Relaxed point defects in Mg2GaSbO6 (R3)

Each is one defect in a periodic cell, named by the atoms that it adds and removes. Nearby atoms may have rearranged, and its site needn't be the most stable one. Unless it was free, the lattice is the bulk crystal's, which may come from another functional.

Sb in place of one O atom (Ga8Mg16O47Sb9, charge -1), loosely relaxed in r2SCAN:
80
Lattice="-5.1128 -8.8557 0 -10.2257 0 0 -5.1128 -2.9519 -9.2989" pbc="T T T"
Mg -10.166 -8.84 -8.989
Mg -12.771 -4.465 -8.976
Mg -7.658 -4.468 -9.012
Mg -15.956 -8.031 -8.724
Sb -14.772 -10.236 -8.524
O -17.472 -8.949 -8.057
O -11.922 -8.934 -8.086
O -14.414 -7.047 -8.11
O -6.606 -6.119 -8.127
O -11.767 -5.977 -8.057
O -14.637 -4.519 -8.102
O -6.809 -2.868 -8.145
O -9.287 -10.388 -8.046
O -9.426 -7.253 -8.042
O -9.46 -4.679 -8.032
O -12.182 -2.867 -7.997
Ga -5.154 -2.953 -7.261
Ga -12.749 -7.451 -7.239
Ga -7.769 -7.379 -7.088
Ga -10.317 -3.139 -7.087
Sb -12.827 -10.368 -6.769
Sb -10.241 -5.973 -6.754
Sb -15.289 -5.87 -6.755
Sb -17.978 -10.366 -6.72
O -16.309 -7.348 -5.9
O -5.876 -4.351 -5.863
O -11.102 -10.541 -5.845
O -8.423 -8.775 -5.758
O -13.433 -8.671 -5.781
O -11.214 -7.331 -5.789
O -8.509 -6.105 -5.793
O -13.6 -6.025 -5.811
O -10.968 -4.404 -5.8
O -13.867 -2.914 -5.8
O -16.323 -10.533 -5.697
O -8.687 -2.964 -5.715
Mg -15.304 -8.888 -5.057
Mg -10.265 -8.909 -4.984
Mg -7.673 -4.459 -4.983
Mg -12.797 -4.411 -4.98
Mg -5.117 -2.966 -4.359
Mg -12.735 -7.367 -4.325
Mg -7.657 -7.392 -4.288
Mg -10.196 -2.97 -4.297
O -11.735 -8.963 -3.468
O -6.598 -8.886 -3.461
O -14.556 -7.489 -3.457
O -6.764 -5.733 -3.5
O -9.361 -1.32 -3.458
O -4.299 -1.338 -3.463
O -9.484 -7.509 -3.437
O -11.919 -5.692 -3.44
O -9.187 -4.489 -3.435
O -4.073 -4.473 -3.445
O -12.05 -3.054 -3.445
O -6.9 -3.069 -3.442
Ga -2.535 -1.464 -2.655
Ga -5.054 -5.903 -2.614
Ga -7.619 -1.482 -2.6
Ga -10.171 -5.916 -2.54
Sb -15.277 -8.861 -2.185
Sb -7.6 -4.434 -2.164
Sb -10.193 -8.868 -2.134
Sb -12.76 -4.412 -2.145
O -11.126 -7.306 -1.397
O -8.398 -9.091 -1.323
O -8.528 -5.892 -1.343
O -13.595 -9.059 -1.207
O -5.684 -7.268 -1.239
O -13.732 -5.827 -1.203
O -5.877 -4.586 -1.228
O -11.003 -4.477 -1.247
O -3.253 -2.875 -1.181
O -8.303 -2.842 -1.222
O -11.184 -1.39 -1.248
O -6.069 -1.41 -1.17
Mg -7.432 -7.409 -0.471
Mg -10.104 -2.786 -0.422
Mg -12.83 -7.428 -0.319
Mg -5.086 -2.966 -0.321

Sb in place of one O atom (Ga8Mg16O47Sb9, charge -3), loosely relaxed in r2SCAN:
80
Lattice="-5.1128 -8.8557 0 -10.2257 0 0 -5.1128 -2.9519 -9.2989" pbc="T T T"
Mg -10.208 -8.792 -9.07
Mg -7.741 -4.412 -9.078
Mg -15.283 -8.843 -9.017
Mg -12.762 -4.441 -9.002
O -9.196 -10.287 -8.322
O -14.642 -4.65 -8.297
O -6.661 -5.988 -8.184
O -11.92 -2.798 -8.172
O -6.891 -2.769 -8.156
O -14.299 -10.36 -8.111
O -17.154 -8.96 -8.092
O -12.03 -8.927 -8.123
O -14.466 -7.225 -8.105
O -9.405 -7.142 -8.104
O -9.512 -4.5 -8.056
O -11.752 -5.921 -8.038
Ga -5.066 -2.904 -7.778
Ga -7.654 -7.356 -7.259
Ga -10.245 -2.898 -7.25
Ga -12.753 -7.373 -7.207
Sb -12.81 -10.286 -6.769
Sb -15.311 -5.94 -6.832
Sb -17.898 -10.279 -6.724
Sb -10.19 -5.868 -6.712
O -16.024 -10.447 -5.915
O -13.575 -8.687 -5.901
O -8.406 -8.527 -5.881
O -16.324 -7.35 -5.913
O -8.666 -2.896 -5.884
O -11.203 -7.285 -5.82
O -13.592 -6.128 -5.849
O -8.462 -5.96 -5.845
O -5.94 -4.614 -5.798
O -10.926 -4.327 -5.789
O -11.341 -10.208 -5.658
Sb -4.249 -3.071 -5.52
Mg -15.338 -8.831 -5.04
Mg -10.194 -8.836 -4.965
Mg -7.627 -4.342 -4.966
Mg -12.61 -4.623 -4.733
Mg -7.653 -7.319 -4.377
Mg -10.226 -2.926 -4.379
Mg -12.773 -7.424 -4.334
O -6.649 -8.925 -3.491
O -14.627 -7.579 -3.505
O -9.125 -4.449 -3.487
O -9.476 -7.402 -3.421
O -11.925 -5.829 -3.352
O -6.804 -5.745 -3.391
O -11.999 -3.052 -3.435
O -6.909 -3.057 -3.38
O -9.383 -1.336 -3.445
O -4.278 -1.105 -3.402
O -11.775 -8.825 -3.324
O -4.032 -4.612 -3.268
Mg -4.992 -2.922 -2.891
Ga -5.062 -6.01 -2.609
Ga -10.184 -5.832 -2.624
Ga -2.531 -1.509 -2.644
Ga -7.651 -1.446 -2.596
Sb -15.352 -8.889 -2.165
Sb -10.18 -8.744 -2.059
Sb -7.652 -4.441 -2.101
Sb -12.741 -4.511 -1.776
O -3.63 -2.539 -1.353
O -5.9 -7.348 -1.256
O -13.648 -9.074 -1.199
O -8.47 -8.888 -1.152
O -13.919 -6.138 -1.241
O -8.505 -5.896 -1.197
O -10.622 -4.646 -1.229
O -5.884 -4.448 -1.216
O -8.33 -2.846 -1.191
O -11.257 -1.431 -1.224
O -6.094 -1.423 -1.247
O -10.932 -7.249 -1.113
Mg -10.183 -2.972 -0.421
Mg -12.778 -7.434 -0.329
Mg -7.626 -7.363 -0.308
Mg -5.154 -2.867 -0.175

Sb in place of one O atom (Ga8Mg16O47Sb9, charge +2, atomic moments summing to 0.7 μB), loosely relaxed in r2SCAN:
80
Lattice="-5.1128 -8.8557 0 -10.2257 0 0 -5.1128 -2.9519 -9.2989" pbc="T T T"
Mg -15.322 -8.829 -8.967
Mg -10.234 -8.84 -8.991
Mg -12.741 -4.396 -8.961
Mg -7.654 -4.399 -9.016
O -9.311 -7.191 -8.194
O -9.477 -4.485 -8.213
O -9.215 -10.37 -8.079
O -14.292 -10.334 -8.088
O -17.147 -8.906 -8.122
O -14.513 -7.151 -8.097
O -11.734 -5.933 -8.058
O -6.586 -5.873 -8.085
O -11.919 -2.74 -8.115
O -6.895 -2.748 -8.124
O -12.027 -8.94 -8.044
O -14.502 -4.439 -7.928
Ga -5.217 -2.88 -7.364
Ga -12.78 -7.376 -7.264
Ga -7.578 -7.319 -7.254
Ga -10.188 -2.906 -7.288
Sb -10.048 -5.88 -6.944
Sb -12.779 -10.304 -6.762
Sb -17.821 -10.198 -6.796
Sb -15.301 -5.869 -6.736
O -11.001 -10.479 -5.869
O -16.032 -10.444 -5.887
O -8.38 -8.609 -5.891
O -8.404 -6.014 -5.925
O -10.683 -4.334 -5.898
O -8.599 -2.881 -5.861
O -13.459 -8.767 -5.802
O -16.318 -7.276 -5.848
O -11.141 -7.162 -5.836
O -13.638 -6.27 -5.789
O -5.763 -4.253 -5.811
Mg -11.983 -5.5 -5.171
Sb -13.349 -3.371 -5.138
Mg -15.352 -8.817 -4.995
Mg -10.194 -8.776 -5.026
Mg -7.676 -4.428 -4.989
Mg -10.13 -2.888 -4.378
Mg -7.685 -7.344 -4.345
Mg -12.949 -7.615 -4.177
Mg -5.454 -2.765 -4.154
O -12.109 -2.987 -3.49
O -11.767 -8.979 -3.439
O -6.695 -8.891 -3.427
O -9.538 -7.471 -3.429
O -14.72 -7.448 -3.401
O -6.92 -5.688 -3.421
O -9.31 -4.49 -3.396
O -7.155 -3.039 -3.409
O -4.299 -1.279 -3.433
O -9.43 -1.239 -3.417
O -12.048 -5.857 -3.313
O -4.25 -4.352 -3.266
Ga -10.253 -5.92 -2.513
Ga -5.218 -5.88 -2.534
Ga -7.75 -1.449 -2.494
Ga -2.585 -1.394 -2.522
Sb -15.39 -8.818 -2.103
Sb -10.248 -8.833 -2.113
Sb -12.853 -4.441 -2.092
Sb -7.765 -4.41 -2.087
O -13.651 -8.982 -1.186
O -8.524 -8.987 -1.195
O -10.961 -7.279 -1.174
O -5.885 -7.257 -1.166
O -13.845 -5.838 -1.176
O -8.728 -5.822 -1.154
O -11.117 -4.561 -1.215
O -6.036 -4.573 -1.169
O -3.249 -2.811 -1.211
O -11.236 -1.388 -1.177
O -6.142 -1.41 -1.219
O -8.432 -2.823 -1.138
Mg -5.118 -2.937 -0.454
Mg -12.796 -7.368 -0.344
Mg -7.709 -7.352 -0.338
Mg -10.257 -2.952 -0.349

Sb in place of one O atom (Ga8Mg16O47Sb9, charge +4, atomic moments summing to 0.8 μB), loosely relaxed in r2SCAN:
80
Lattice="-5.1128 -8.8557 0 -10.2257 0 0 -5.1128 -2.9519 -9.2989" pbc="T T T"
Mg -10.29 -8.8 -9.06
Mg -15.319 -8.84 -9.004
Mg -12.762 -4.473 -9.045
Mg -7.725 -4.455 -8.729
O -9.369 -10.478 -8.375
O -11.844 -2.793 -8.307
O -17.246 -8.88 -8.232
O -12.059 -8.981 -8.078
O -14.523 -7.198 -8.07
O -11.769 -5.969 -8.083
O -9.546 -4.556 -8.057
O -6.949 -2.773 -8.095
O -14.369 -10.337 -7.999
O -9.412 -7.254 -8.02
O -6.613 -5.921 -8.048
O -14.525 -4.493 -7.99
Ga -5.259 -2.983 -7.382
Sb -17.992 -10.363 -7.27
Ga -12.78 -7.385 -7.259
Ga -7.657 -7.315 -7.228
Ga -10.206 -2.955 -7.237
Sb -12.778 -10.318 -6.751
Sb -10.244 -5.898 -6.76
Sb -15.317 -5.906 -6.746
O -10.946 -10.538 -5.903
O -16.374 -7.32 -5.854
O -8.506 -6.064 -5.852
O -13.418 -8.757 -5.807
O -11.27 -7.243 -5.808
O -13.638 -6.142 -5.806
O -10.98 -4.27 -5.848
O -5.749 -4.276 -5.842
O -8.653 -2.897 -5.848
O -16.187 -10.419 -5.748
O -8.39 -8.835 -5.721
Mg -15.234 -8.787 -5.067
Mg -10.326 -8.777 -5.053
Mg -7.651 -4.445 -5.011
Mg -12.694 -4.707 -4.947
Sb -12.814 -1.654 -4.661
Mg -12.783 -7.435 -4.321
Mg -7.697 -7.29 -4.333
Mg -10.056 -2.989 -4.323
Mg -5.277 -3.017 -4.247
O -11.73 -8.959 -3.466
O -14.671 -7.514 -3.475
O -6.83 -5.694 -3.48
O -4.013 -4.421 -3.48
O -7.039 -3.07 -3.461
O -6.858 -9.081 -3.443
O -9.495 -7.553 -3.435
O -11.968 -5.755 -3.396
O -9.205 -4.543 -3.447
O -9.439 -1.283 -3.449
O -11.926 -2.945 -3.262
O -4.202 -1.434 -3.32
Ga -10.202 -5.925 -2.592
Ga -5.129 -5.888 -2.644
Ga -7.68 -1.493 -2.601
Sb -15.316 -8.862 -2.133
Sb -10.244 -8.851 -2.113
Sb -12.778 -4.447 -2.081
Sb -7.687 -4.438 -2.119
Ga -2.548 -1.46 -2.022
O -13.587 -9.048 -1.264
O -5.916 -7.306 -1.312
O -13.859 -5.842 -1.266
O -6.106 -1.448 -1.252
O -10.922 -7.253 -1.238
O -8.677 -5.848 -1.197
O -11.059 -4.588 -1.196
O -5.939 -4.58 -1.24
O -8.403 -2.857 -1.206
O -8.59 -9.015 -1.048
O -3.246 -2.918 -1.042
O -11.17 -1.331 -1.043
Mg -12.782 -7.372 -0.712
Mg -7.689 -7.36 -0.328
Mg -10.207 -2.98 -0.328
Mg -5.151 -2.96 -0.326

Sb in place of one O atom (Ga8Mg16O47Sb9, charge +6, atomic moments summing to 0.7 μB), loosely relaxed in r2SCAN:
80
Lattice="-5.1128 -8.8557 0 -10.2257 0 0 -5.1128 -2.9519 -9.2989" pbc="T T T"
Mg -15.455 -8.539 -9.132
Sb -15.308 -11.69 -9.036
Mg -10.219 -8.842 -8.983
Mg -12.883 -4.533 -8.987
Mg -7.529 -4.488 -8.973
O -9.169 -10.417 -8.117
O -17.108 -9.073 -8.124
O -12.18 -9.011 -8.14
O -14.499 -7.155 -8.145
O -9.369 -7.178 -8.127
O -6.624 -6.016 -8.128
O -11.7 -5.95 -8.107
O -14.666 -4.536 -8.128
O -6.969 -2.723 -8.1
O -9.443 -4.36 -7.962
O -11.867 -2.976 -7.953
Ga -12.822 -7.37 -7.29
Ga -7.622 -7.389 -7.261
Ga -5.076 -2.983 -7.259
Sb -17.909 -10.312 -6.771
Sb -15.338 -5.906 -6.782
Sb -12.624 -10.306 -6.678
Sb -10.246 -6.048 -6.745
Ga -10.26 -3.138 -6.474
O -13.585 -8.807 -5.952
O -10.934 -10.516 -5.865
O -8.338 -8.717 -5.905
O -11.289 -7.439 -5.914
O -16.343 -7.315 -5.876
O -13.607 -6.1 -5.885
O -8.502 -6.057 -5.897
O -5.825 -4.309 -5.887
O -13.738 -2.911 -5.902
O -16.211 -10.501 -5.763
O -8.586 -2.805 -5.745
O -10.943 -4.579 -5.623
Mg -10.146 -8.857 -5.199
Mg -15.354 -8.822 -4.991
Mg -12.855 -4.474 -4.981
Mg -7.621 -4.467 -4.996
Mg -12.82 -7.362 -4.374
Mg -7.62 -7.343 -4.377
Mg -5.094 -2.985 -4.358
Mg -10.25 -2.922 -3.907
O -9.547 -7.398 -3.563
O -11.838 -8.98 -3.532
O -9.13 -4.429 -3.473
O -12.108 -3.101 -3.475
O -4.21 -1.287 -3.529
O -9.457 -1.249 -3.454
O -6.71 -8.861 -3.372
O -14.619 -7.486 -3.448
O -6.85 -5.72 -3.43
O -4.103 -4.481 -3.444
O -6.872 -3.011 -3.362
O -11.985 -5.804 -3.349
Ga -10.2 -5.772 -2.724
Ga -7.778 -1.493 -2.658
Ga -2.492 -1.523 -2.655
Ga -5.108 -5.895 -2.625
Sb -10.245 -8.825 -2.476
Sb -15.333 -8.814 -2.126
Sb -12.818 -4.406 -2.128
Sb -7.642 -4.417 -2.122
O -11.041 -4.496 -1.303
O -13.569 -9.06 -1.23
O -5.715 -7.25 -1.171
O -8.761 -5.835 -1.24
O -13.823 -5.739 -1.162
O -5.982 -4.647 -1.159
O -8.36 -2.815 -1.227
O -3.274 -2.754 -1.232
O -11.263 -1.362 -1.219
O -8.686 -8.798 -1.084
O -10.994 -7.454 -1.09
O -5.848 -1.221 -1.005
Mg -7.503 -7.228 -0.495
Mg -12.97 -7.319 -0.447
Mg -5.081 -3.083 -0.414
Mg -10.216 -2.873 -0.378

Sb in place of one O atom (Ga8Mg16O47Sb9, charge -2, atomic moments summing to 0.6 μB), loosely relaxed in r2SCAN:
80
Lattice="-5.1128 -8.8557 0 -10.2257 0 0 -5.1128 -2.9519 -9.2989" pbc="T T T"
Mg -10.196 -8.792 -9.072
Mg -7.747 -4.421 -9.084
Mg -15.288 -8.856 -9.004
Mg -12.74 -4.452 -9.024
O -9.19 -10.291 -8.313
O -14.613 -4.677 -8.29
O -6.663 -6.001 -8.179
O -6.884 -2.776 -8.18
O -14.28 -10.361 -8.108
O -17.159 -8.976 -8.074
O -12.01 -8.935 -8.11
O -14.457 -7.253 -8.083
O -9.41 -7.144 -8.09
O -11.933 -2.817 -8.148
O -11.749 -5.923 -8.038
O -9.508 -4.494 -8.039
Ga -5.042 -2.937 -7.909
Ga -7.671 -7.376 -7.252
Ga -10.237 -2.888 -7.253
Ga -12.743 -7.37 -7.206
Sb -12.774 -10.295 -6.787
Sb -15.333 -5.971 -6.848
Sb -17.892 -10.303 -6.692
Sb -10.2 -5.851 -6.702
O -16.004 -10.447 -5.918
O -13.503 -8.7 -5.876
O -8.411 -8.548 -5.865
O -16.326 -7.358 -5.899
O -13.615 -6.052 -5.854
O -8.625 -2.879 -5.875
O -11.223 -7.262 -5.816
O -8.479 -5.973 -5.83
O -5.97 -4.62 -5.801
O -10.954 -4.303 -5.793
O -11.222 -10.236 -5.699
Sb -4.545 -3.02 -5.519
Mg -15.307 -8.838 -5.041
Mg -10.196 -8.75 -4.938
Mg -7.667 -4.372 -4.948
Mg -12.661 -4.561 -4.712
Mg -7.642 -7.333 -4.365
Mg -10.232 -2.918 -4.375
Mg -12.765 -7.387 -4.315
O -6.644 -8.924 -3.49
O -14.616 -7.572 -3.51
O -9.134 -4.446 -3.476
O -12.039 -3.014 -3.491
O -9.481 -7.413 -3.422
O -11.919 -5.801 -3.358
O -6.801 -5.743 -3.396
O -6.901 -3.056 -3.391
O -9.38 -1.333 -3.448
O -4.284 -1.135 -3.43
O -11.77 -8.832 -3.342
O -4.032 -4.602 -3.301
Mg -4.997 -2.939 -2.798
Ga -5.051 -6.005 -2.614
Ga -10.18 -5.838 -2.612
Ga -7.657 -1.452 -2.602
Ga -2.538 -1.494 -2.637
Sb -15.348 -8.885 -2.172
Sb -10.182 -8.76 -2.068
Sb -7.647 -4.442 -2.105
Sb -12.73 -4.511 -1.789
O -5.883 -7.342 -1.252
O -3.623 -2.536 -1.331
O -6.085 -1.437 -1.26
O -13.649 -9.075 -1.193
O -8.464 -8.89 -1.184
O -13.901 -6.122 -1.24
O -8.503 -5.893 -1.198
O -10.642 -4.663 -1.21
O -5.865 -4.435 -1.234
O -8.327 -2.85 -1.197
O -11.244 -1.433 -1.222
O -10.932 -7.263 -1.117
Mg -10.176 -2.98 -0.433
Mg -12.771 -7.433 -0.315
Mg -7.625 -7.367 -0.327
Mg -5.142 -2.869 -0.15

Sb in place of one Mg atom (Ga8Mg15O48Sb9, charge +3), loosely relaxed in r2SCAN:
80
Lattice="-5.1128 -8.8557 0 -10.2257 0 0 -5.1128 -2.9519 -9.2989" pbc="T T T"
Mg -15.338 -8.856 -8.98
Mg -10.235 -8.833 -8.984
Mg -12.758 -4.432 -8.983
Mg -7.683 -4.447 -8.982
O -14.335 -10.404 -8.09
O -9.202 -10.366 -8.076
O -17.18 -8.951 -8.091
O -14.5 -7.214 -8.091
O -9.4 -7.211 -8.099
O -11.77 -5.966 -8.098
O -14.603 -4.559 -8.075
O -9.506 -4.537 -8.098
O -6.869 -2.787 -8.074
O -12.038 -8.996 -8.045
O -6.642 -5.928 -8.045
O -11.996 -2.79 -8.045
Ga -5.109 -2.951 -7.456
Ga -12.768 -7.383 -7.237
Ga -7.674 -7.366 -7.238
Ga -10.234 -2.963 -7.238
Sb -17.87 -10.295 -6.779
Sb -12.826 -10.33 -6.778
Sb -15.318 -5.943 -6.777
Sb -10.225 -5.905 -6.803
O -16.179 -10.503 -5.831
O -11.009 -10.511 -5.792
O -13.491 -8.76 -5.832
O -8.393 -8.775 -5.828
O -16.344 -7.305 -5.832
O -11.258 -7.273 -5.846
O -13.628 -6.054 -5.827
O -8.523 -6.115 -5.846
O -10.892 -4.324 -5.846
O -5.844 -4.278 -5.792
O -13.825 -2.924 -5.797
O -8.653 -2.883 -5.826
Mg -15.338 -8.856 -4.992
Mg -10.23 -8.734 -5.019
Mg -12.671 -4.485 -5.019
Mg -7.772 -4.496 -5.019
Sb -5.111 -2.953 -4.433
Mg -12.802 -7.386 -4.332
Mg -7.654 -7.395 -4.332
Mg -10.219 -2.932 -4.332
O -4.175 -4.419 -3.502
O -6.85 -3.031 -3.499
O -4.312 -1.408 -3.503
O -11.749 -8.924 -3.442
O -6.657 -8.925 -3.425
O -14.626 -7.484 -3.425
O -9.508 -7.524 -3.43
O -11.987 -5.717 -3.43
O -6.847 -5.712 -3.443
O -9.183 -4.471 -3.428
O -12.081 -3.074 -3.445
O -9.392 -1.303 -3.425
Ga -10.226 -5.903 -2.594
Ga -5.14 -5.942 -2.552
Ga -2.51 -1.481 -2.553
Ga -7.687 -1.432 -2.552
Sb -15.338 -8.855 -2.118
Sb -10.26 -8.823 -2.094
Sb -7.681 -4.475 -2.093
Sb -12.735 -4.413 -2.095
O -13.804 -5.805 -1.25
O -8.52 -9.053 -1.25
O -13.62 -9.017 -1.174
O -10.969 -7.257 -1.194
O -5.832 -7.286 -1.174
O -8.681 -5.871 -1.194
O -11.026 -4.582 -1.194
O -5.942 -4.584 -1.222
O -8.349 -2.852 -1.25
O -3.283 -2.852 -1.223
O -11.224 -1.408 -1.176
O -6.111 -1.417 -1.222
Mg -12.801 -7.355 -0.359
Mg -7.679 -7.408 -0.358
Mg -10.195 -2.947 -0.358
Mg -5.112 -2.952 -0.347

Sb in place of one Mg atom (Ga8Mg15O48Sb9, charge +2, atomic moments summing to 0.9 μB), loosely relaxed in r2SCAN:
80
Lattice="-5.1128 -8.8557 0 -10.2257 0 0 -5.1128 -2.9519 -9.2989" pbc="T T T"
Mg -15.339 -8.856 -8.986
Mg -10.227 -8.841 -8.983
Mg -12.768 -4.434 -8.983
Mg -7.681 -4.437 -8.982
O -14.332 -10.393 -8.091
O -9.199 -10.377 -8.087
O -17.173 -8.96 -8.091
O -12.049 -8.977 -8.069
O -14.51 -7.216 -8.092
O -9.405 -7.21 -8.097
O -11.767 -5.961 -8.096
O -6.652 -5.947 -8.068
O -14.612 -4.558 -8.087
O -9.505 -4.541 -8.097
O -11.974 -2.788 -8.069
O -6.864 -2.778 -8.087
Ga -5.111 -2.952 -7.403
Ga -12.777 -7.378 -7.241
Ga -7.673 -7.377 -7.241
Ga -10.226 -2.957 -7.241
Sb -17.87 -10.309 -6.783
Sb -12.814 -10.322 -6.783
Sb -15.329 -5.938 -6.783
Sb -10.225 -5.904 -6.798
O -16.174 -10.501 -5.836
O -11.021 -10.48 -5.848
O -13.495 -8.756 -5.836
O -8.389 -8.768 -5.844
O -16.344 -7.31 -5.836
O -11.253 -7.28 -5.85
O -13.624 -6.061 -5.844
O -8.519 -6.106 -5.849
O -10.901 -4.325 -5.849
O -5.864 -4.305 -5.85
O -13.789 -2.927 -5.848
O -8.661 -2.881 -5.844
Mg -15.338 -8.856 -4.993
Mg -10.222 -8.746 -5.015
Mg -12.687 -4.486 -5.015
Mg -7.766 -4.481 -5.015
Sb -5.114 -2.953 -4.356
Mg -12.797 -7.388 -4.334
Mg -7.654 -7.389 -4.334
Mg -10.224 -2.934 -4.334
O -4.087 -4.551 -3.475
O -7.011 -3.042 -3.474
O -4.241 -1.266 -3.475
O -11.747 -8.923 -3.441
O -6.651 -8.913 -3.42
O -14.62 -7.496 -3.42
O -9.501 -7.495 -3.429
O -11.964 -5.738 -3.429
O -6.849 -5.713 -3.441
O -9.212 -4.481 -3.428
O -12.08 -3.077 -3.442
O -9.406 -1.303 -3.42
Ga -10.226 -5.904 -2.592
Ga -5.136 -5.947 -2.547
Ga -2.506 -1.476 -2.548
Ga -7.694 -1.431 -2.547
Sb -15.338 -8.856 -2.114
Sb -10.237 -8.824 -2.1
Sb -7.692 -4.455 -2.099
Sb -12.747 -4.434 -2.099
O -13.618 -9.018 -1.176
O -8.509 -9.035 -1.207
O -10.959 -7.265 -1.191
O -5.831 -7.284 -1.176
O -8.679 -5.86 -1.191
O -13.794 -5.824 -1.207
O -11.036 -4.587 -1.191
O -5.943 -4.578 -1.23
O -8.371 -2.851 -1.208
O -3.288 -2.856 -1.23
O -11.225 -1.409 -1.177
O -6.106 -1.42 -1.23
Mg -12.789 -7.368 -0.352
Mg -7.675 -7.393 -0.352
Mg -10.21 -2.952 -0.352
Mg -5.112 -2.952 -0.35

Sb in place of one Ga atom (Ga7Mg16O48Sb9, charge +2), loosely relaxed in r2SCAN:
80
Lattice="-5.1128 -8.8557 0 -10.2257 0 0 -5.1128 -2.9519 -9.2989" pbc="T T T"
Mg -15.338 -8.855 -9.028
Mg -10.247 -8.81 -9.039
Mg -7.698 -4.469 -9.039
Mg -12.731 -4.432 -9.039
O -14.334 -10.405 -8.103
O -9.237 -10.376 -8.075
O -17.183 -8.953 -8.104
O -12.065 -8.997 -8.071
O -14.497 -7.211 -8.103
O -9.415 -7.211 -8.092
O -11.762 -5.951 -8.09
O -6.628 -5.951 -8.072
O -14.591 -4.524 -8.074
O -9.499 -4.549 -8.092
O -11.984 -2.764 -8.071
O -6.847 -2.812 -8.075
Ga -12.749 -7.364 -7.247
Ga -7.697 -7.361 -7.247
Ga -10.227 -2.986 -7.246
Sb -5.113 -2.952 -7.169
Sb -17.807 -10.278 -6.764
Sb -12.872 -10.283 -6.766
Sb -15.338 -6.006 -6.767
Sb -10.224 -5.904 -6.772
O -11.075 -10.516 -5.868
O -8.394 -8.768 -5.859
O -11.236 -7.317 -5.857
O -13.623 -6.056 -5.858
O -8.495 -6.073 -5.857
O -10.942 -4.321 -5.857
O -5.805 -4.332 -5.867
O -13.796 -2.862 -5.868
O -8.658 -2.886 -5.858
O -16.131 -10.493 -5.834
O -13.523 -8.722 -5.835
O -16.359 -7.351 -5.835
Mg -10.217 -8.829 -4.979
Mg -12.761 -4.449 -4.98
Mg -7.696 -4.435 -4.979
Mg -15.338 -8.856 -4.942
Mg -12.779 -7.38 -4.32
Mg -7.671 -7.377 -4.32
Mg -10.228 -2.955 -4.321
Mg -5.112 -2.952 -4.162
O -11.76 -8.924 -3.449
O -6.652 -8.91 -3.425
O -14.617 -7.496 -3.426
O -9.502 -7.493 -3.441
O -11.964 -5.737 -3.442
O -6.843 -5.722 -3.449
O -9.212 -4.482 -3.441
O -4.093 -4.498 -3.442
O -12.075 -3.067 -3.45
O -6.961 -3.063 -3.443
O -9.408 -1.307 -3.426
O -4.283 -1.296 -3.443
Ga -10.226 -5.904 -2.605
Ga -5.115 -5.91 -2.593
Ga -7.674 -1.47 -2.593
Ga -2.549 -1.475 -2.593
Sb -15.338 -8.856 -2.113
Sb -10.218 -8.851 -2.127
Sb -12.781 -4.436 -2.126
Sb -7.676 -4.424 -2.126
O -13.619 -9.017 -1.176
O -8.499 -9.027 -1.194
O -10.932 -7.281 -1.202
O -5.831 -7.285 -1.177
O -13.794 -5.837 -1.195
O -8.678 -5.828 -1.202
O -11.064 -4.602 -1.202
O -5.951 -4.587 -1.207
O -3.276 -2.859 -1.207
O -8.383 -2.846 -1.194
O -11.224 -1.408 -1.176
O -6.109 -1.408 -1.208
Mg -12.76 -7.37 -0.403
Mg -7.687 -7.366 -0.402
Mg -10.228 -2.975 -0.401
Mg -5.112 -2.952 -0.361

Sb in place of one Ga atom (Ga7Mg16O48Sb9, charge +1, atomic moments summing to 0.9 μB), loosely relaxed in r2SCAN:
80
Lattice="-5.1128 -8.8557 0 -10.2257 0 0 -5.1128 -2.9519 -9.2989" pbc="T T T"
Mg -15.338 -8.855 -9.023
Mg -10.245 -8.791 -9.03
Mg -7.714 -4.478 -9.029
Mg -12.716 -4.442 -9.029
O -14.381 -10.37 -8.075
O -9.132 -10.219 -8.097
O -12.069 -8.992 -8.07
O -17.129 -8.927 -8.075
O -14.504 -7.269 -8.074
O -9.401 -7.195 -8.094
O -11.755 -5.971 -8.093
O -6.63 -5.956 -8.069
O -14.509 -4.695 -8.097
O -9.52 -4.545 -8.094
O -11.977 -2.763 -8.07
O -7.035 -2.799 -8.098
Sb -5.113 -2.951 -7.324
Ga -12.757 -7.375 -7.24
Ga -7.684 -7.361 -7.24
Ga -10.233 -2.973 -7.241
Sb -17.814 -10.265 -6.759
Sb -12.879 -10.296 -6.759
Sb -15.322 -6.007 -6.758
Sb -10.224 -5.904 -6.772
O -11.106 -10.507 -5.86
O -11.226 -7.321 -5.855
O -8.496 -6.062 -5.854
O -5.796 -4.363 -5.86
O -10.951 -4.326 -5.856
O -13.772 -2.839 -5.861
O -16.139 -10.491 -5.815
O -13.521 -8.731 -5.816
O -8.382 -8.742 -5.834
O -16.353 -7.345 -5.815
O -13.606 -6.08 -5.834
O -8.687 -2.888 -5.834
Mg -10.223 -8.848 -4.998
Mg -12.776 -4.433 -4.998
Mg -7.676 -4.429 -4.998
Mg -15.338 -8.856 -4.94
Mg -12.779 -7.377 -4.327
Mg -7.673 -7.378 -4.326
Mg -10.225 -2.956 -4.327
Mg -5.113 -2.952 -4.265
O -11.771 -8.919 -3.442
O -6.653 -8.907 -3.412
O -14.613 -7.498 -3.413
O -9.509 -7.493 -3.445
O -11.96 -5.731 -3.446
O -6.841 -5.734 -3.442
O -9.208 -4.488 -3.445
O -4.093 -4.485 -3.448
O -12.066 -3.059 -3.443
O -6.95 -3.069 -3.449
O -9.412 -1.309 -3.413
O -4.295 -1.303 -3.449
Ga -10.226 -5.904 -2.603
Ga -5.108 -5.905 -2.594
Ga -7.673 -1.48 -2.594
Ga -2.559 -1.471 -2.594
Sb -15.339 -8.857 -2.098
Sb -10.229 -8.852 -2.136
Sb -12.777 -4.426 -2.136
Sb -7.67 -4.433 -2.137
O -13.617 -9.018 -1.163
O -8.515 -9.028 -1.208
O -10.943 -7.279 -1.207
O -5.831 -7.284 -1.163
O -13.786 -5.823 -1.209
O -8.674 -5.838 -1.207
O -11.058 -4.593 -1.206
O -5.946 -4.587 -1.209
O -8.374 -2.859 -1.209
O -3.279 -2.855 -1.209
O -11.226 -1.409 -1.163
O -6.112 -1.413 -1.209
Mg -12.768 -7.353 -0.37
Mg -7.698 -7.382 -0.37
Mg -10.208 -2.977 -0.37
Mg -5.112 -2.952 -0.361
